Relaxed structures from a DFT study of an N vacancy near the interface of Si3N4 on Si(001)

They can include metastable forms and reference structures, such as a clean host or a free molecule. Learned potentials proposed many of the starting structures, and made any amorphous part.

A periodic cell (H18N71Si163, charge -1), relaxed in r2SCAN:
252
Lattice="11.5491 0 0 0 11.5491 0 0.5542 0.4135 28.1478" pbc="T T T"
N 6.85 3.544 0.031
Si 6.552 8.962 0.029
N 11.395 5.04 0.078
N 6.545 10.651 0.13
H 0.081 6.012 0.238
N 4.024 3.963 0.451
N 4.143 0.247 0.575
Si 9.703 0.473 0.796
Si 9.917 4.564 0.964
Si 9.71 8.481 0.963
Si 2.467 3.478 1.127
Si 5.625 3.815 1.205
Si 2.534 11.537 1.232
Si 2.809 7.735 1.322
Si 5.632 11.426 1.412
Si 5.204 7.845 1.536
Si 9.964 2.38 2.215
Si 2.116 5.674 2.337
Si 9.765 6.395 2.366
Si 5.876 5.82 2.502
Si 9.627 10.213 2.481
Si 5.982 1.93 2.57
Si 2.157 9.649 2.569
Si 2.259 1.824 2.695
Si 5.707 9.685 2.925
Si 8.029 2.168 3.718
Si 0.177 6.061 3.696
Si 0.196 2.155 3.787
Si 7.869 6.053 3.763
Si 0.095 9.886 3.764
Si 3.959 5.776 3.882
Si 7.819 9.851 3.947
Si 4.138 1.936 4.049
Si 3.833 9.737 4.217
Si 0.181 4.114 5.108
Si 7.927 4.083 5.112
Si 0.166 7.928 5.139
Si 0.165 0.226 5.191
Si 7.89 0.273 5.22
Si 7.85 7.887 5.236
Si 4.044 3.931 5.297
Si 3.945 7.702 5.316
Si 4.001 0.125 5.488
Si 9.827 4.06 6.513
Si 9.808 7.858 6.549
Si 9.808 0.179 6.595
Si 2.062 4.031 6.562
Si 6.019 4.031 6.556
Si 2.02 7.843 6.613
Si 5.929 7.835 6.597
Si 2.012 0.2 6.687
Si 6.01 0.184 6.68
Si 9.817 2.149 7.912
Si 9.816 5.948 7.934
Si 9.809 9.766 7.948
Si 5.981 2.145 7.975
Si 2.043 2.15 7.984
Si 2.057 5.928 7.961
Si 5.969 5.927 7.958
Si 2.071 9.763 7.974
Si 5.974 9.752 7.971
Si 4.015 2.147 9.291
Si 7.915 2.144 9.31
Si 11.691 2.144 9.348
Si 4.012 5.947 9.29
Si 7.891 5.941 9.309
Si 11.715 5.926 9.338
Si 7.888 9.732 9.336
Si 4.023 9.765 9.306
Si 11.72 9.738 9.351
Si 4.029 0.178 10.592
Si 7.902 0.178 10.596
Si 11.727 0.167 10.625
Si 4.006 4.056 10.684
Si 7.893 4.057 10.711
Si 11.722 4.052 10.742
Si 4.022 7.836 10.703
Si 7.879 7.809 10.738
Si 11.734 7.81 10.749
Si 5.964 0.208 11.918
Si 2.119 0.193 11.954
Si 5.93 4.07 12.039
Si 9.808 11.66 11.962
Si 2.116 4.062 12.1
Si 9.807 4.059 12.095
Si 2.128 7.819 12.127
Si 5.929 7.815 12.103
Si 9.803 7.769 12.108
Si 9.821 2.042 13.268
Si 5.902 2.111 13.309
Si 9.808 9.746 13.348
Si 2.095 9.848 13.332
Si 6.003 9.857 13.278
Si 2.148 2.083 13.359
Si 2.15 5.912 13.604
Si 5.902 5.892 13.56
Si 9.817 5.904 13.598
Si 7.872 1.989 14.531
Si 11.732 1.986 14.612
Si 4.075 10.011 14.572
Si 7.887 9.707 14.687
Si 11.721 9.756 14.699
Si 4.042 2.186 14.777
Si 7.829 5.828 14.928
Si 11.777 5.907 14.996
Si 4.046 5.905 15.108
Si 7.873 11.69 15.931
Si 4.178 8.195 15.957
Si 11.627 11.677 16.038
Si 4.039 0.284 16.116
Si 7.898 3.712 16.072
Si 11.725 3.76 16.106
Si 7.84 7.842 16.166
Si 11.86 7.974 16.235
Si 4.013 3.785 16.572
Si 9.811 3.093 17.301
H 9.585 9.699 17.259
Si 9.676 0.573 17.357
Si 9.797 8.215 17.38
Si 2.416 8.663 17.362
Si 6.053 11.704 17.396
Si 2.009 11.765 17.371
Si 5.961 8.52 17.456
Si 6.2 3.217 17.635
Si 1.818 3.266 17.74
N 6.076 10.131 18.168
N 2.207 10.237 18.222
N 1.608 1.596 18.46
N 6.309 1.553 18.461
N 2.841 7.42 18.513
H 11.746 7.127 18.706
N 9.826 3.998 18.848
N 5.695 7.402 18.751
N 6.676 4.348 18.916
N 1.374 4.473 18.957
H 6.612 10.069 19.036
H 6.518 6.902 19.066
N 11.254 9.77 19.327
N 4.053 5.111 19.43
Si 4.227 6.842 19.396
Si 1.415 7.331 19.5
Si 9.955 10.883 19.467
Si 8.258 4.116 19.651
Si 1.323 10.128 19.741
Si 11.347 4.225 19.757
Si 10.14 8.359 19.776
Si 0.73 1.296 20.023
N 10.643 0.701 20.231
Si 6.44 1.727 20.222
Si 5.41 4.319 20.165
Si 2.506 4.896 20.247
N 8.993 9.639 20.327
H 9.988 1.468 20.362
N 1.74 8.73 20.503
N 7.831 2.688 20.613
N 0.436 2.842 20.617
N 5.109 2.731 20.679
N 1.78 6.335 20.792
N 1.606 11.516 20.778
H 3.986 10.223 20.902
N 8.45 5.128 21.044
N 4.2 7.172 21.189
N 10.993 5.029 21.264
H 5.908 8.548 21.368
N 6.007 0.61 21.515
Si 2.613 7.716 21.515
H 6.56 5.798 21.608
Si 9.678 6.305 21.597
N 5.821 5.104 21.655
Si 8.218 8.936 21.742
N 6.513 9.295 21.707
N 3.108 4.378 21.806
N 3.973 10.436 21.9
Si 11.239 3.457 22.014
Si 8.339 3.667 21.976
Si 4.886 1.835 22.144
Si 4.316 5.694 22.201
Si 2.637 11.496 22.214
Si 5.672 10.636 22.297
N 3.172 1.593 22.353
N 9.772 2.769 22.373
H 11.558 8.916 22.567
Si 2.502 3.118 22.825
H 10.973 11.583 22.8
N 11.265 8.043 22.999
N 2.4 8.095 23.093
N 0.82 3.028 23.191
N 9.407 6.383 23.449
N 8.863 9.516 23.351
N 7.998 3.841 23.687
N 5.431 2.074 23.812
Si 9.781 8.084 23.838
N 2.072 10.859 23.793
N 10.858 11.512 23.812
N 8.202 0.96 23.878
Si 9.087 2.429 23.888
N 4.231 5.954 23.903
Si 1.068 7.457 23.881
N 1.347 5.815 24.048
N 6.007 10.875 24.019
Si 9.189 11.079 24.197
H 4.418 7.937 24.259
Si 2.649 9.266 24.293
N 3.062 3.551 24.371
H 0.575 5.284 24.436
Si 6.57 0.919 24.453
Si 8.432 5.343 24.46
Si 2.813 5.233 24.72
N 4.28 8.844 24.695
Si 11.977 2.756 24.815
Si 0.772 11.548 24.763
N 7.063 6.312 24.868
Si 5.513 5.645 25.002
N 10.27 2.525 25.055
Si 4.449 2.819 25.061
N 1.375 8.448 25.288
Si 5.534 9.799 25.283
N 1.273 1.495 25.525
N 10.1 8.4 25.578
N 5.234 4.152 25.787
N 11.945 4.102 25.874
N 8.809 10.868 25.892
N 9.105 4.881 26.019
N 11.885 10.721 26.144
N 6.563 1.038 26.203
Si 10.309 3.731 26.238
N 3.91 1.746 26.306
N 6.978 8.858 26.284
Si 11.651 9.041 26.254
Si 6.779 7.091 26.423
Si 8.821 9.244 26.353
N 2.806 5.369 26.466
N 5.202 6.534 26.548
N 4.741 10.594 26.539
Si 2.289 1.73 26.925
Si 7.989 0.412 27.044
Si 5.023 0.655 27
H 4.024 10.055 27.005
Si 1.409 4.596 27.132
Si 4.435 5.089 27.051
H 10.297 3.267 27.626
Si 8.574 5.092 27.673
N 7.787 6.596 27.682
Si 11.988 11.085 27.817
N 9.009 1.36 27.927
N 2.048 3.203 27.92
H 2.98 8.328 28.039
N 11.603 9.259 28.029
N 2.023 11.902 27.992
H 7.749 2.99 28.129
H 8.385 7.325 28.062
N 8.834 9.013 28.068

A periodic cell (H18N71Si163, charge +1), relaxed in r2SCAN:
252
Lattice="11.5491 0 0 0 11.5491 0 0.5542 0.4135 28.1478" pbc="T T T"
N 6.873 3.556 0
N 11.396 5.059 0.075
Si 6.559 8.968 0.072
N 6.547 10.655 0.14
H 0.115 6.015 0.278
N 4.043 3.962 0.455
N 4.148 0.242 0.591
Si 9.712 0.471 0.821
Si 9.921 4.583 0.968
Si 9.714 8.474 0.982
Si 2.486 3.485 1.149
Si 5.653 3.817 1.195
Si 2.812 7.734 1.332
Si 2.539 11.535 1.256
Si 5.636 11.431 1.435
Si 5.207 7.838 1.556
Si 9.972 2.387 2.22
Si 2.126 5.673 2.35
Si 9.767 6.396 2.383
Si 5.89 5.811 2.511
Si 9.63 10.21 2.494
Si 5.998 1.937 2.573
Si 2.162 9.644 2.584
Si 2.269 1.826 2.71
Si 5.714 9.683 2.94
Si 8.04 2.164 3.727
Si 0.184 6.053 3.708
Si 0.203 2.154 3.794
Si 7.874 6.047 3.78
Si 0.099 9.88 3.777
Si 3.97 5.767 3.89
Si 7.824 9.845 3.963
Si 4.152 1.933 4.056
Si 3.837 9.728 4.23
Si 0.184 4.106 5.121
Si 7.932 4.074 5.125
Si 0.168 7.92 5.149
Si 0.168 0.222 5.198
Si 7.896 0.268 5.23
Si 7.854 7.88 5.25
Si 4.05 3.923 5.307
Si 3.951 7.691 5.324
Si 4.01 0.12 5.494
Si 9.83 4.047 6.525
Si 9.812 0.168 6.604
Si 2.067 4.018 6.571
Si 6.022 4.017 6.568
Si 2.024 7.83 6.62
Si 5.932 7.823 6.607
Si 9.811 7.845 6.56
Si 2.018 0.191 6.691
Si 6.015 0.173 6.69
Si 9.816 2.136 7.923
Si 9.816 5.934 7.944
Si 2.045 2.137 7.993
Si 5.979 2.13 7.988
Si 2.058 5.915 7.968
Si 5.97 5.914 7.967
Si 5.975 9.739 7.979
Si 2.073 9.751 7.977
Si 9.81 9.754 7.955
Si 4.012 2.127 9.306
Si 7.914 2.126 9.322
Si 4.012 5.929 9.295
Si 7.891 5.923 9.317
Si 11.716 5.908 9.344
Si 4.024 9.748 9.311
Si 7.889 9.715 9.343
Si 11.692 2.127 9.355
Si 11.722 9.722 9.353
Si 7.899 0.157 10.605
Si 4.025 11.702 10.605
Si 11.724 11.697 10.628
Si 4.002 4.041 10.692
Si 7.886 4.04 10.72
Si 11.721 4.035 10.748
Si 4.021 7.818 10.705
Si 7.878 7.791 10.742
Si 11.733 7.792 10.75
Si 5.963 0.183 11.929
Si 5.923 4.048 12.049
Si 9.808 11.637 11.967
Si 2.109 11.714 11.964
Si 2.113 4.044 12.108
Si 9.803 4.038 12.096
Si 9.802 7.747 12.109
Si 2.124 7.796 12.127
Si 5.926 7.791 12.104
Si 9.818 2.022 13.266
Si 5.895 2.086 13.316
Si 2.081 9.814 13.341
Si 5.993 9.826 13.285
Si 2.152 2.06 13.359
Si 9.803 9.719 13.353
Si 2.144 5.896 13.611
Si 5.892 5.874 13.565
Si 9.812 5.882 13.598
Si 7.87 1.97 14.528
Si 11.733 1.971 14.6
Si 4.061 9.983 14.573
Si 7.883 9.684 14.691
Si 11.706 9.718 14.719
Si 4.037 2.151 14.79
Si 7.824 5.8 14.925
Si 11.766 5.878 15
Si 4.036 5.888 15.116
Si 7.85 11.668 15.925
Si 4.137 8.182 15.973
Si 11.645 11.659 16.019
Si 4.022 0.24 16.127
Si 7.897 3.69 16.072
Si 11.745 3.736 16.105
Si 7.795 7.81 16.17
Si 11.832 7.928 16.27
Si 4.017 3.765 16.566
Si 9.681 0.586 17.294
Si 9.825 3.085 17.28
Si 9.744 8.179 17.398
Si 2.369 8.634 17.387
H 9.544 9.67 17.375
Si 1.997 11.733 17.386
Si 6.034 11.68 17.394
Si 5.927 8.5 17.464
Si 6.195 3.198 17.628
Si 1.844 3.244 17.736
N 6.091 10.107 18.189
N 2.109 10.202 18.258
N 6.296 1.531 18.465
N 1.629 1.572 18.471
N 2.821 7.399 18.543
H 6.409 6.635 18.783
N 5.711 7.376 18.777
N 9.852 3.952 18.856
N 6.686 4.338 18.913
H 11.66 7.123 18.89
H 6.862 10.058 18.861
N 1.395 4.448 18.967
N 4.066 5.098 19.439
Si 4.226 6.828 19.42
Si 9.966 10.933 19.368
Si 1.422 7.297 19.546
N 11.175 9.7 19.5
Si 8.271 4.074 19.628
Si 11.382 4.163 19.744
Si 9.995 8.385 19.791
Si 1.287 10.084 19.802
Si 0.762 1.268 20.015
N 10.649 0.705 20.185
H 10.016 1.499 20.236
Si 6.422 1.706 20.215
Si 5.422 4.309 20.169
N 8.831 9.777 20.224
Si 2.526 4.868 20.264
N 7.827 2.659 20.604
N 0.467 2.801 20.628
N 1.727 8.692 20.551
N 5.114 2.723 20.689
N 1.79 6.298 20.829
N 1.582 11.484 20.812
H 6.175 8.927 20.883
H 3.971 10.224 20.908
N 8.478 5.101 21.016
N 4.203 7.153 21.203
N 11.05 4.973 21.265
N 5.992 0.591 21.525
H 6.544 5.821 21.588
Si 9.778 6.134 21.585
Si 2.624 7.684 21.553
N 5.844 5.091 21.66
Si 8.189 9.595 21.749
N 3.131 4.35 21.818
N 6.539 9.324 21.751
N 3.949 10.414 21.91
Si 11.262 3.389 22.023
Si 8.327 3.643 21.959
Si 4.885 1.84 22.158
Si 4.333 5.677 22.212
Si 2.624 11.486 22.241
N 3.175 1.577 22.36
N 9.769 2.757 22.362
Si 5.607 10.657 22.352
H 11.634 8.915 22.578
Si 2.513 3.104 22.844
H 11.009 11.618 22.825
N 11.302 8.054 23.004
N 2.417 8.083 23.124
N 0.83 3 23.209
N 9.311 6.486 23.319
N 8.935 9.611 23.269
N 8.011 3.873 23.664
N 5.438 2.069 23.822
Si 9.82 8.121 23.815
N 2.084 10.851 23.818
N 10.895 11.551 23.836
N 8.212 0.986 23.886
Si 9.093 2.464 23.893
N 4.229 5.947 23.905
Si 1.089 7.447 23.915
N 6.029 10.862 24.032
N 1.342 5.802 24.064
H 4.439 7.94 24.257
Si 2.662 9.256 24.324
Si 9.247 11.171 24.256
N 3.068 3.543 24.385
Si 8.403 5.388 24.431
Si 6.575 0.923 24.475
H 0.593 5.283 24.516
Si 2.82 5.225 24.733
N 4.299 8.845 24.697
Si 11.988 2.757 24.843
N 7.049 6.349 24.85
Si 0.808 11.56 24.8
Si 5.508 5.657 25.009
N 10.273 2.55 25.052
Si 4.458 2.821 25.084
N 1.379 8.444 25.312
Si 5.545 9.79 25.319
N 10.076 8.433 25.532
N 1.288 1.504 25.553
N 5.247 4.16 25.788
N 11.954 4.106 25.893
N 8.809 10.873 25.892
N 9.131 4.952 25.963
N 6.568 1.035 26.213
Si 10.305 3.773 26.221
N 11.886 10.727 26.16
N 3.92 1.753 26.324
N 6.977 8.873 26.276
Si 11.656 9.051 26.27
Si 6.772 7.109 26.427
Si 8.806 9.25 26.366
N 2.815 5.367 26.472
N 5.201 6.542 26.546
N 4.729 10.603 26.541
Si 5.025 0.657 27.024
Si 2.302 1.738 26.96
H 4.036 10.058 27.037
Si 7.99 0.421 27.07
Si 4.444 5.091 27.064
Si 1.421 4.602 27.156
H 10.208 3.282 27.592
Si 8.592 5.115 27.654
N 7.793 6.609 27.665
Si 11.994 11.089 27.842
N 9.035 1.354 27.924
N 2.058 3.21 27.939
H 2.99 8.329 28.046
N 11.595 9.251 28.031
N 2.032 11.901 28.007
H 7.78 3.004 28.115
H 8.375 7.335 28.073
N 8.839 9.018 28.07

A periodic cell (H18N71Si163, charge +1), relaxed in r2SCAN:
252
Lattice="11.5491 0 0 0 11.5491 0 0.5542 0.4135 28.1478" pbc="T T T"
Si 6.533 9.039 0.012
N 11.375 5.132 0.087
N 6.49 10.726 0.066
H 0.106 6.081 0.307
N 4.026 4.019 0.45
N 4.11 0.276 0.571
Si 9.67 0.526 0.77
Si 9.682 8.534 0.92
Si 9.886 4.663 0.964
Si 2.472 3.526 1.145
Si 2.502 0.018 1.238
Si 5.648 3.871 1.173
Si 2.812 7.76 1.313
Si 5.613 11.478 1.397
Si 5.212 7.88 1.517
Si 9.953 2.427 2.188
Si 2.121 5.702 2.344
Si 9.751 6.462 2.377
Si 5.993 1.973 2.537
Si 5.89 5.853 2.492
Si 9.625 10.248 2.457
Si 2.154 9.665 2.562
Si 2.258 1.852 2.695
Si 5.719 9.72 2.902
Si 8.034 2.172 3.704
Si 0.175 6.071 3.695
Si 0.187 2.166 3.77
Si 7.871 6.061 3.771
Si 0.091 9.884 3.752
Si 3.974 5.779 3.876
Si 7.829 9.851 3.933
Si 4.153 1.942 4.031
Si 3.845 9.736 4.199
Si 0.185 4.109 5.104
Si 7.938 4.074 5.11
Si 0.174 7.926 5.14
Si 0.171 0.223 5.174
Si 7.904 0.267 5.209
Si 7.859 7.889 5.237
Si 4.061 3.925 5.288
Si 3.964 7.699 5.304
Si 4.022 0.121 5.469
Si 9.838 4.03 6.516
Si 9.82 7.831 6.549
Si 9.822 0.151 6.588
Si 2.077 4.002 6.551
Si 6.034 3.999 6.556
Si 2.038 7.818 6.603
Si 5.943 7.81 6.596
Si 2.03 0.174 6.667
Si 6.027 0.154 6.672
Si 9.836 2.108 7.914
Si 2.082 5.894 7.949
Si 9.835 5.912 7.935
Si 9.83 9.732 7.945
Si 2.065 2.113 7.976
Si 6.001 2.104 7.977
Si 5.992 5.892 7.954
Si 2.096 9.732 7.961
Si 5.995 9.719 7.969
Si 4.034 2.084 9.295
Si 7.936 2.08 9.317
Si 11.719 2.082 9.345
Si 0.195 5.869 9.33
Si 4.036 5.889 9.283
Si 7.913 5.882 9.312
Si 0.2 9.679 9.341
Si 4.046 9.708 9.301
Si 7.912 9.674 9.335
Si 0.214 11.644 10.623
Si 4.056 11.653 10.599
Si 7.931 11.654 10.607
Si 4.036 3.995 10.679
Si 7.918 3.99 10.714
Si 11.757 3.988 10.734
Si 0.222 7.745 10.743
Si 7.909 7.745 10.74
Si 4.053 7.771 10.697
Si 5.991 11.658 11.93
Si 5.954 3.98 12.044
Si 2.148 11.637 11.967
Si 9.85 11.566 11.962
Si 2.151 3.978 12.097
Si 9.844 3.974 12.085
Si 2.166 7.73 12.127
Si 5.957 7.727 12.103
Si 9.842 7.682 12.102
Si 2.201 1.988 13.346
Si 5.937 2.01 13.311
Si 9.876 1.952 13.253
Si 6.031 9.752 13.299
Si 9.855 9.644 13.354
Si 2.138 9.736 13.359
Si 2.189 5.818 13.608
Si 5.934 5.799 13.563
Si 9.853 5.809 13.593
Si 7.925 1.883 14.502
Si 11.794 1.885 14.592
Si 4.114 9.876 14.62
Si 7.933 9.587 14.686
Si 11.76 9.622 14.73
Si 4.08 2.032 14.786
Si 7.868 5.721 14.924
Si 11.813 5.795 14.996
Si 4.082 5.774 15.118
Si 7.924 11.58 15.895
Si 7.954 3.594 16.048
Si 4.175 8.046 16.006
Si 11.722 11.57 16.014
Si 11.802 3.649 16.097
Si 7.844 7.721 16.18
Si 4.089 11.695 16.17
Si 0.32 7.826 16.289
Si 4.083 3.617 16.567
Si 9.758 0.496 17.265
Si 9.881 2.99 17.255
H 9.631 9.579 17.349
Si 9.786 8.082 17.425
Si 2.405 8.477 17.429
Si 2.05 11.609 17.425
Si 6.142 11.57 17.399
Si 5.974 8.385 17.484
Si 6.292 3.02 17.62
Si 1.894 3.115 17.729
N 6.173 9.999 18.156
N 2.15 10.063 18.291
N 6.466 1.383 18.498
N 1.653 1.467 18.505
N 2.851 7.175 18.545
N 9.907 3.869 18.83
N 6.747 4.189 18.87
N 5.718 7.362 18.865
H 6.87 9.95 18.905
N 1.471 4.309 18.985
H 11.7 6.867 18.953
Si 9.994 10.86 19.34
Si 4.285 6.67 19.422
N 4.155 4.904 19.471
N 11.189 9.61 19.542
Si 8.329 4.015 19.595
Si 1.472 7.06 19.574
H 6.329 7.586 19.647
Si 11.42 4.096 19.731
Si 9.929 8.357 19.814
Si 1.305 9.937 19.824
Si 0.753 1.191 20.042
Si 5.535 4.077 20.124
N 8.815 9.754 20.128
N 10.645 0.642 20.194
H 10.012 1.438 20.22
Si 6.684 1.443 20.278
Si 2.63 4.665 20.265
N 1.754 8.499 20.523
N 7.88 2.652 20.626
N 5.255 2.395 20.698
N 0.465 2.743 20.684
H 4.069 10.509 20.768
N 1.576 11.379 20.815
N 8.475 5.112 20.949
N 1.92 6.086 20.894
N 11.032 4.976 21.201
N 4.279 7.014 21.214
N 6.869 11.546 21.296
H 6.668 5.544 21.537
Si 9.759 6.191 21.49
N 5.896 4.887 21.64
Si 2.69 7.554 21.559
Si 7.958 10.084 21.56
N 6.522 9.165 21.841
N 4.088 10.739 21.761
N 3.353 4.069 21.869
Si 11.196 3.423 22.012
Si 8.313 3.693 21.952
Si 4.492 2.381 22.19
Si 4.452 5.595 22.212
Si 2.617 11.516 22.223
Si 5.702 10.608 22.293
N 2.949 1.646 22.405
N 9.727 2.812 22.406
H 6.514 8.343 22.429
H 11.658 8.962 22.42
H 10.99 11.692 22.787
N 11.284 8.158 22.917
Si 2.321 3.12 22.991
N 2.428 8.102 23.082
N 8.911 9.846 23.101
N 9.256 6.625 23.211
N 0.684 3.162 23.289
N 7.987 4.001 23.649
Si 9.75 8.327 23.643
N 5.315 2.189 23.742
Si 1.043 7.515 23.844
N 2.086 10.87 23.787
N 10.874 11.694 23.8
N 8.132 1.119 23.88
Si 9.022 2.573 23.929
N 4.235 5.93 23.879
N 1.327 5.866 24.028
N 5.946 10.973 23.996
H 4.446 7.972 24.237
Si 9.194 11.279 24.167
Si 2.645 9.276 24.299
Si 6.489 1.025 24.413
H 0.572 5.327 24.443
Si 8.4 5.536 24.373
N 2.972 3.605 24.464
N 4.298 8.893 24.634
Si 2.786 5.304 24.749
Si 0.787 11.62 24.75
N 7.008 6.443 24.805
Si 11.868 2.806 24.908
Si 5.504 5.686 25.013
N 10.17 2.627 25.123
Si 4.392 2.881 25.111
N 1.34 8.485 25.254
Si 5.509 9.88 25.274
N 10.023 8.563 25.402
N 1.245 1.563 25.53
N 5.213 4.203 25.8
N 8.763 10.983 25.825
N 11.896 4.171 25.93
N 9.112 5.112 25.927
N 11.875 10.78 26.104
N 6.492 1.127 26.161
Si 10.234 3.902 26.235
N 6.939 8.963 26.219
Si 11.603 9.112 26.189
N 3.865 1.791 26.316
Si 8.774 9.36 26.283
Si 6.737 7.203 26.384
N 2.782 5.458 26.482
N 5.179 6.596 26.519
N 4.665 10.654 26.499
Si 7.939 0.51 27.004
Si 4.981 0.698 27.005
Si 2.252 1.791 26.954
H 4.026 10.081 27.033
Si 4.414 5.161 27.069
Si 1.389 4.671 27.168
H 10.063 3.394 27.593
Si 8.56 5.229 27.631
N 7.742 6.712 27.639
Si 11.951 11.131 27.79
N 8.974 1.421 27.902
N 2.039 3.271 27.926
H 8.353 7.44 28.001
H 2.976 8.342 28.028
N 8.817 9.104 27.994
N 11.554 9.293 27.956
N 1.982 11.951 27.994
H 7.773 3.094 28.062
N 7.41 4.056 28.105
